Relaxed structures from a DFT study of SiH4 adsorbed on Ni/Si-terminated NiSi(111) precovered with 1.9 acac per nm²

They can include metastable forms and reference structures, such as a clean host or a free molecule. Learned potentials proposed many of the starting structures, and made any amorphous part.

A slab (C15H25Ni56O6Si65), relaxed in rev-vdW-DF2 with the first 68 atoms held:
167
Lattice="12.7812 0 0 -2.3901 12.0786 0 0 0 27.5" pbc="T T F"
Si 12.391 1.375 6
Si 5.402 4.395 6
Si 11.195 7.415 6
Si 4.207 10.434 6
Ni 7.761 0.351 6.214
Ni 0.773 3.371 6.214
Ni 6.566 6.391 6.214
Ni -0.422 9.41 6.214
Si 2.795 2.331 6.349
Si 8.588 5.351 6.349
Si 1.6 8.37 6.349
Si 7.393 11.39 6.349
Si 8.068 2.721 6.425
Si 1.08 5.741 6.425
Si 6.873 8.76 6.425
Si -0.115 11.78 6.425
Ni 10.09 1.681 6.56
Ni 3.102 4.701 6.56
Ni 8.895 7.721 6.56
Ni 1.907 10.74 6.56
Si 5.46 0.657 6.774
Si 11.253 3.677 6.774
Si 4.265 6.697 6.774
Si 10.058 9.716 6.774
Ni 4.741 2.824 7.511
Ni 10.534 5.844 7.511
Ni 3.546 8.863 7.511
Ni 9.339 11.883 7.511
Ni 1.213 1.257 7.78
Ni 7.007 4.277 7.78
Ni 0.018 7.296 7.78
Ni 5.811 10.316 7.78
Si 7.483 0.404 8.517
Si 0.494 3.424 8.517
Si 6.288 6.443 8.517
Si -0.701 9.463 8.517
Ni 8.646 2.4 8.731
Ni 1.658 5.42 8.731
Ni 7.451 8.439 8.731
Ni 0.463 11.459 8.731
Si 10.668 1.36 8.866
Si 3.16 1.75 8.942
Si 3.68 4.379 8.866
Si 8.953 4.77 8.942
Si 9.473 7.399 8.866
Si 1.965 7.789 8.942
Si 2.485 10.419 8.866
Si 7.758 10.809 8.942
Ni 5.182 0.71 9.077
Ni 10.975 3.73 9.077
Ni 3.987 6.749 9.077
Ni 9.78 9.769 9.077
Si 6.345 2.706 9.291
Si -0.643 5.725 9.291
Si 5.15 8.745 9.291
Si -1.838 11.765 9.291
Ni -0.167 1.853 10.028
Ni 5.627 4.873 10.028
Ni -1.362 7.892 10.028
Ni 4.432 10.912 10.028
Ni 9.087 0.286 10.296
Ni 2.099 3.305 10.296
Ni 7.892 6.325 10.296
Ni 0.903 9.345 10.296
Si 8.368 2.453 11.033
Si 1.38 5.472 11.033
Si 7.173 8.492 11.033
Si 0.185 11.512 11.033
Ni 3.747 1.423 11.22
Ni 8.325 10.507 11.246
Ni 9.52 4.471 11.276
Ni 2.548 7.494 11.259
Si 5.766 0.373 11.403
Si 11.544 3.38 11.411
Si 4.047 3.774 11.444
Si 4.557 6.417 11.404
Si 9.833 6.844 11.379
Si 10.346 9.461 11.384
Si 2.86 9.829 11.425
Si 11.048 0.767 11.474
Ni -0.935 5.735 11.527
Ni 6.072 2.709 11.553
Ni 4.875 8.761 11.567
Ni -2.096 11.799 11.57
Si 1.458 1.725 11.762
Si 7.217 4.749 11.826
Si 0.27 7.727 11.819
Si 6.048 10.785 11.832
Ni 0.717 3.892 12.52
Ni -0.522 9.926 12.573
Ni 7.654 0.92 12.682
Ni 6.431 6.975 12.691
Ni 9.97 2.353 12.831
Ni 2.942 5.309 12.813
Ni 8.766 8.399 12.805
Ni 1.739 11.355 12.784
Ni 10.325 6.413 13.534
Si 3.431 1.325 13.611
Si 9.17 4.377 13.639
Si 8.065 10.449 13.631
Ni 11.67 0.413 13.683
Ni 4.607 3.413 13.65
Si 2.248 7.383 13.652
Ni 3.344 9.456 13.65
Ni 1.099 1.717 13.945
Si -0.557 5.283 13.865
Si 10.714 8.716 13.923
Si 11.907 2.805 14.036
Si 4.823 5.755 13.955
Ni -0.077 7.55 14.026
Si -1.349 11.569 14.006
Si 3.634 11.785 13.952
Si 6.693 2.51 14.09
Ni 6.893 4.756 14.085
Si 5.434 8.55 14.115
Ni 5.717 10.789 14.075
Si 9.458 0.646 14.209
Si 2.398 3.535 14.183
Si 8.2 6.728 14.203
Si 1.11 9.643 14.207
O 6.748 1.831 15.644
C 6.245 0.484 15.737
O 5.496 7.859 15.671
O 0.482 10.18 15.683
C -0.887 10.621 15.717
C 5.04 6.495 15.754
C 10.905 9.394 15.764
O 9.318 0.77 15.904
O 8.107 6.857 15.904
O -0.43 7.543 16.094
C 4.904 11.547 16.144
H 1.024 4.93 16.162
C 6.118 5.505 16.154
H 9.952 9.749 16.181
H 4.29 1.164 16.328
C 7.479 5.688 16.297
H 3.039 7.069 16.346
C 6.269 11.7 16.292
H 5.727 4.582 16.594
H 9.324 4.614 16.558
C -1.32 8.281 16.567
H 4.487 10.634 16.581
H 8.076 10.589 16.586
C 5.067 0.473 16.694
C 3.857 6.423 16.703
H 1.985 0.341 16.815
H 3.477 5.392 16.778
H 2.234 11.55 16.782
C -1.049 11.534 16.924
H -2.09 11.884 17.003
C 8.357 4.752 17.069
C 7.11 10.751 17.089
H 7.882 3.772 17.211
H 6.611 9.784 17.234
H 11.71 4.579 17.384
Si 0.416 4.577 17.481
H 5.393 0.817 17.691
H 4.157 6.764 17.709
H 9.861 7.736 17.83
H 0.884 3.219 17.887
C 10.923 8.019 17.939
H -0.768 11.013 17.855
H 8.574 5.199 18.055
H 7.325 11.21 18.07
H -1.307 7.212 18.436
H 0.85 5.569 18.51
H 10.949 8.936 18.547

A slab (C15H25Ni56O6Si65), relaxed in rev-vdW-DF2 with the first 68 atoms held:
167
Lattice="12.7812 0 0 -2.3901 12.0786 0 0 0 27.5" pbc="T T F"
Si 12.391 1.375 6
Si 5.402 4.395 6
Si 11.195 7.415 6
Si 4.207 10.434 6
Ni 7.761 0.351 6.214
Ni 0.773 3.371 6.214
Ni 6.566 6.391 6.214
Ni -0.422 9.41 6.214
Si 2.795 2.331 6.349
Si 8.588 5.351 6.349
Si 1.6 8.37 6.349
Si 7.393 11.39 6.349
Si 8.068 2.721 6.425
Si 1.08 5.741 6.425
Si 6.873 8.76 6.425
Si -0.115 11.78 6.425
Ni 10.09 1.681 6.56
Ni 3.102 4.701 6.56
Ni 8.895 7.721 6.56
Ni 1.907 10.74 6.56
Si 5.46 0.657 6.774
Si 11.253 3.677 6.774
Si 4.265 6.697 6.774
Si 10.058 9.716 6.774
Ni 4.741 2.824 7.511
Ni 10.534 5.844 7.511
Ni 3.546 8.863 7.511
Ni 9.339 11.883 7.511
Ni 1.213 1.257 7.78
Ni 7.007 4.277 7.78
Ni 0.018 7.296 7.78
Ni 5.811 10.316 7.78
Si 7.483 0.404 8.517
Si 0.494 3.424 8.517
Si 6.288 6.443 8.517
Si -0.701 9.463 8.517
Ni 8.646 2.4 8.731
Ni 1.658 5.42 8.731
Ni 7.451 8.439 8.731
Ni 0.463 11.459 8.731
Si 10.668 1.36 8.866
Si 3.16 1.75 8.942
Si 3.68 4.379 8.866
Si 8.953 4.77 8.942
Si 9.473 7.399 8.866
Si 1.965 7.789 8.942
Si 2.485 10.419 8.866
Si 7.758 10.809 8.942
Ni 5.182 0.71 9.077
Ni 10.975 3.73 9.077
Ni 3.987 6.749 9.077
Ni 9.78 9.769 9.077
Si 6.345 2.706 9.291
Si -0.643 5.725 9.291
Si 5.15 8.745 9.291
Si -1.838 11.765 9.291
Ni -0.167 1.853 10.028
Ni 5.627 4.873 10.028
Ni -1.362 7.892 10.028
Ni 4.432 10.912 10.028
Ni 9.087 0.286 10.296
Ni 2.099 3.305 10.296
Ni 7.892 6.325 10.296
Ni 0.903 9.345 10.296
Si 8.368 2.453 11.033
Si 1.38 5.472 11.033
Si 7.173 8.492 11.033
Si 0.185 11.512 11.033
Ni 3.747 1.423 11.22
Ni 8.325 10.507 11.246
Ni 9.521 4.471 11.276
Ni 2.549 7.494 11.259
Si 5.767 0.374 11.403
Si 11.545 3.38 11.411
Si 4.047 3.774 11.444
Si 4.557 6.417 11.404
Si 9.833 6.844 11.379
Si 10.347 9.461 11.383
Si 2.86 9.829 11.425
Si 11.049 0.767 11.474
Ni -0.934 5.736 11.527
Ni 6.073 2.709 11.553
Ni 4.876 8.761 11.567
Ni -2.096 11.799 11.57
Si 1.458 1.725 11.762
Si 7.217 4.749 11.826
Si 0.271 7.727 11.819
Si 6.048 10.785 11.832
Ni 0.717 3.892 12.52
Ni -0.521 9.926 12.574
Ni 7.655 0.921 12.681
Ni 6.432 6.976 12.691
Ni 9.97 2.354 12.831
Ni 2.943 5.309 12.814
Ni 8.767 8.4 12.805
Ni 1.74 11.355 12.784
Ni 10.326 6.414 13.534
Si 3.432 1.326 13.611
Si 9.171 4.378 13.638
Si 8.066 10.45 13.632
Ni 11.672 0.414 13.683
Ni 4.608 3.414 13.651
Si 2.25 7.384 13.652
Ni 3.345 9.458 13.651
Ni 1.1 1.718 13.946
Si -0.556 5.283 13.865
Si 10.716 8.716 13.923
Si 11.907 2.805 14.036
Si 4.824 5.757 13.957
Ni -0.075 7.551 14.026
Si -1.348 11.569 14.008
Si 3.635 11.786 13.953
Si 6.695 2.512 14.089
Ni 6.894 4.758 14.085
Si 5.436 8.551 14.115
Ni 5.719 10.79 14.075
Si 9.459 0.648 14.209
Si 2.399 3.536 14.184
Si 8.201 6.73 14.202
Si 1.112 9.643 14.207
O 6.75 1.834 15.643
C 6.247 0.486 15.738
O 5.5 7.861 15.671
O 0.484 10.179 15.684
C -0.884 10.62 15.718
C 5.043 6.497 15.755
C 10.907 9.393 15.764
O 9.319 0.774 15.903
O 8.11 6.86 15.903
O -0.426 7.543 16.093
C 4.906 11.55 16.145
H 1.026 4.933 16.154
C 6.122 5.506 16.154
H 9.955 9.748 16.183
H 4.293 1.169 16.328
C 7.484 5.69 16.296
C 6.27 11.704 16.293
H 3.044 7.072 16.351
H 5.732 4.583 16.594
H 9.331 4.621 16.556
C -1.318 8.279 16.566
H 4.49 10.638 16.583
H 8.078 10.594 16.586
C 5.069 0.477 16.694
C 3.863 6.426 16.707
H 1.991 0.337 16.82
H 3.483 5.396 16.785
H 2.234 11.554 16.782
C -1.045 11.532 16.927
H -2.085 11.884 17.006
C 8.363 4.754 17.066
C 7.113 10.757 17.091
H 7.89 3.773 17.205
H 6.614 9.79 17.239
H 11.722 4.567 17.389
Si 0.428 4.581 17.478
H 5.395 0.821 17.691
H 4.165 6.77 17.711
H 9.865 7.701 17.816
H 0.913 3.229 17.887
C 10.92 8.01 17.934
H -0.766 11.008 17.857
H 8.576 5.2 18.054
H 7.331 11.218 18.069
H -1.297 7.218 18.439
H 0.858 5.581 18.5
H 10.917 8.93 18.539

A slab (C15H25Ni56O6Si65), relaxed in rev-vdW-DF2 with the first 68 atoms held:
167
Lattice="12.7812 0 0 -2.3901 12.0786 0 0 0 27.5" pbc="T T F"
Si 12.391 1.375 6
Si 5.402 4.395 6
Si 11.195 7.415 6
Si 4.207 10.434 6
Ni 7.761 0.351 6.214
Ni 0.773 3.371 6.214
Ni 6.566 6.391 6.214
Ni -0.422 9.41 6.214
Si 2.795 2.331 6.349
Si 8.588 5.351 6.349
Si 1.6 8.37 6.349
Si 7.393 11.39 6.349
Si 8.068 2.721 6.425
Si 1.08 5.741 6.425
Si 6.873 8.76 6.425
Si -0.115 11.78 6.425
Ni 10.09 1.681 6.56
Ni 3.102 4.701 6.56
Ni 8.895 7.721 6.56
Ni 1.907 10.74 6.56
Si 5.46 0.657 6.774
Si 11.253 3.677 6.774
Si 4.265 6.697 6.774
Si 10.058 9.716 6.774
Ni 4.741 2.824 7.511
Ni 10.534 5.844 7.511
Ni 3.546 8.863 7.511
Ni 9.339 11.883 7.511
Ni 1.213 1.257 7.78
Ni 7.007 4.277 7.78
Ni 0.018 7.296 7.78
Ni 5.811 10.316 7.78
Si 7.483 0.404 8.517
Si 0.494 3.424 8.517
Si 6.288 6.443 8.517
Si -0.701 9.463 8.517
Ni 8.646 2.4 8.731
Ni 1.658 5.42 8.731
Ni 7.451 8.439 8.731
Ni 0.463 11.459 8.731
Si 10.668 1.36 8.866
Si 3.16 1.75 8.942
Si 3.68 4.379 8.866
Si 8.953 4.77 8.942
Si 9.473 7.399 8.866
Si 1.965 7.789 8.942
Si 2.485 10.419 8.866
Si 7.758 10.809 8.942
Ni 5.182 0.71 9.077
Ni 10.975 3.73 9.077
Ni 3.987 6.749 9.077
Ni 9.78 9.769 9.077
Si 6.345 2.706 9.291
Si -0.643 5.725 9.291
Si 5.15 8.745 9.291
Si -1.838 11.765 9.291
Ni -0.167 1.853 10.028
Ni 5.627 4.873 10.028
Ni -1.362 7.892 10.028
Ni 4.432 10.912 10.028
Ni 9.087 0.286 10.296
Ni 2.099 3.305 10.296
Ni 7.892 6.325 10.296
Ni 0.903 9.345 10.296
Si 8.368 2.453 11.033
Si 1.38 5.472 11.033
Si 7.173 8.492 11.033
Si 0.185 11.512 11.033
Ni 3.748 1.421 11.216
Ni 8.325 10.508 11.245
Ni 9.52 4.471 11.272
Ni 2.549 7.494 11.256
Si 5.766 0.373 11.403
Si 11.543 3.382 11.407
Si 4.045 3.772 11.445
Si 4.558 6.419 11.402
Si 9.835 6.843 11.381
Si 10.348 9.462 11.383
Si 2.858 9.829 11.43
Si 11.048 0.767 11.475
Ni -0.931 5.736 11.533
Ni 6.073 2.709 11.552
Ni 4.875 8.764 11.568
Ni -2.095 11.801 11.57
Si 1.46 1.726 11.766
Si 7.217 4.75 11.824
Si 0.272 7.728 11.818
Si 6.049 10.784 11.834
Ni 0.715 3.887 12.51
Ni -0.522 9.93 12.575
Ni 7.658 0.919 12.677
Ni 6.429 6.981 12.693
Ni 9.972 2.354 12.833
Ni 2.941 5.306 12.81
Ni 8.768 8.402 12.801
Ni 1.739 11.361 12.788
Ni 10.33 6.415 13.535
Si 3.428 1.336 13.607
Ni 4.605 3.414 13.647
Si 9.173 4.381 13.635
Si 2.254 7.388 13.649
Si 8.067 10.451 13.633
Ni 11.671 0.418 13.684
Ni 3.343 9.465 13.658
Ni 1.102 1.721 13.949
Si -0.546 5.282 13.881
Si 4.825 5.749 13.945
Si 10.715 8.718 13.922
Si 11.913 2.812 14.035
Ni -0.071 7.555 14.022
Si -1.351 11.571 14.011
Si 3.636 11.795 13.953
Si 6.703 2.522 14.074
Ni 6.899 4.763 14.08
Si 5.42 8.543 14.132
Ni 5.715 10.786 14.078
Si 9.459 0.644 14.209
Si 2.388 3.55 14.214
Si 8.201 6.736 14.199
Si 1.108 9.648 14.211
O 6.769 1.852 15.63
C 6.25 0.513 15.732
C 5.033 6.466 15.749
O 5.466 7.839 15.684
O 0.476 10.18 15.691
C -0.895 10.618 15.721
C 10.903 9.387 15.766
O 9.323 0.771 15.903
O 8.098 6.87 15.899
C 6.127 5.489 16.144
O -0.422 7.54 16.073
H 9.949 9.735 16.188
C 4.897 11.57 16.15
H 4.321 1.26 16.317
C 7.486 5.691 16.288
H 3.018 6.987 16.326
C 6.262 11.71 16.297
H 5.749 4.561 16.584
H 9.349 4.653 16.557
C -1.317 8.265 16.555
H 8.054 10.574 16.595
H 4.471 10.664 16.591
C 5.062 0.528 16.677
H 3.477 5.312 16.732
C 3.842 6.35 16.682
H 2.186 11.624 16.735
H 1.984 0.326 16.833
C -1.065 11.529 16.928
H -2.102 11.892 16.988
C 8.375 4.766 17.061
C 7.093 10.757 17.1
H 7.918 3.777 17.192
H 2.822 9.322 17.289
H 6.58 9.799 17.257
H 5.388 0.835 17.686
H 4.125 6.674 17.699
H 9.851 7.74 17.815
C 10.926 7.971 17.92
H -0.81 11.002 17.863
H 8.572 5.212 18.052
H 7.32 11.223 18.075
H -1.331 7.122 18.374
H 1.352 7.827 18.528
H 11.001 8.86 18.567
Si 2.198 9.05 18.611
H 1.361 10.212 19.029
H 3.269 8.837 19.63
